Relaxed point defects in RbFe2P2 (I4/mmm)

Each is one defect in a periodic cell, named by the atoms that it adds and removes. Nearby atoms may have rearranged, and its site needn't be the most stable one. Unless it was free, the lattice is the bulk crystal's, which may come from another functional.

One interstitial Zn atom (Fe32P32Rb16Zn, net moment 0.4 μB), relaxed in r2SCAN with the lattice free:
81
Lattice="7.7927 7.8013 0 11.45 -3.6614 0.0002 -23.0194 -0.3588 -14.2127" pbc="T T T"
Rb -19.184 -0.304 -14.18
Rb -11.485 -0.208 -14.187
Rb -15.288 3.604 -14.187
Rb -7.59 3.7 -14.18
Rb -7.661 -0.133 -13.642
P -13.441 -2.148 -11.903
P -9.617 -2.089 -11.888
P -17.212 1.628 -11.853
P -13.387 1.699 -11.94
P -9.562 1.77 -11.854
P -5.707 1.825 -11.889
P -13.332 5.544 -11.904
P -9.491 5.599 -11.938
Fe -13.441 -0.2 -10.658
Fe -13.333 3.598 -10.657
Fe -11.388 5.545 -10.654
Fe -7.594 5.653 -10.655
Fe -7.714 -2.041 -10.603
Fe -9.57 -0.183 -10.606
Fe -5.755 -0.081 -10.605
Fe -15.269 1.644 -10.632
Fe -11.505 1.754 -10.632
Fe -7.611 1.778 -10.604
Fe -3.808 1.871 -10.631
Fe -9.546 3.715 -10.633
Fe -5.662 3.726 -10.632
Fe -1.87 3.811 -10.633
Fe -3.723 5.666 -10.63
Fe -9.436 7.483 -10.634
P -11.515 -0.191 -9.383
P -3.808 -0.072 -9.382
P 0.003 -0.005 -9.362
P -7.603 3.725 -9.382
P -3.765 3.768 -9.353
P 0.07 3.811 -9.382
P 3.915 3.88 -9.367
P -7.663 -0.131 -9.341
Rb -5.783 -2.018 -7.167
Rb -5.643 5.652 -7.167
Rb -1.915 -1.943 -7.13
Rb -9.548 1.751 -7.149
Rb -5.712 1.82 -7.098
Rb -1.886 1.891 -7.148
Rb 1.937 1.917 -7.13
Rb -1.819 5.717 -7.095
P 3.907 3.888 -5.025
P -3.827 0.006 -4.89
P 3.849 -0.03 -4.891
P 0.002 3.833 -4.884
P 7.812 3.943 -4.885
P 0.011 -0.012 -4.836
P -3.799 3.802 -4.778
P 0.164 7.635 -4.779
Fe 3.862 1.901 -3.754
Fe 3.952 5.875 -3.754
Fe 1.931 3.84 -3.743
Fe 5.883 3.935 -3.744
Fe 0.018 -1.956 -3.599
Fe 3.802 -1.876 -3.55
Fe -1.935 0 -3.596
Fe 1.957 -0.025 -3.596
Fe 0.004 1.931 -3.599
Fe 5.705 0.136 -3.53
Fe -3.781 1.851 -3.55
Fe 7.653 2.084 -3.531
Fe -1.847 3.783 -3.546
Fe 9.661 3.994 -3.547
Fe 0.161 5.692 -3.532
Fe 2.109 7.64 -3.531
P 1.966 1.941 -2.381
P 5.848 5.835 -2.382
P 5.735 -1.843 -2.293
P 9.58 -1.79 -2.279
P 9.632 2.058 -2.294
Zn 3.908 3.888 -2.295
P 9.685 5.904 -2.279
P 13.551 2.037 -2.241
P 5.713 2.078 -2.24
Rb 0.01 -0.012 -0.022
Rb 7.677 0.115 -0.01
Rb 11.587 4.001 -0.011
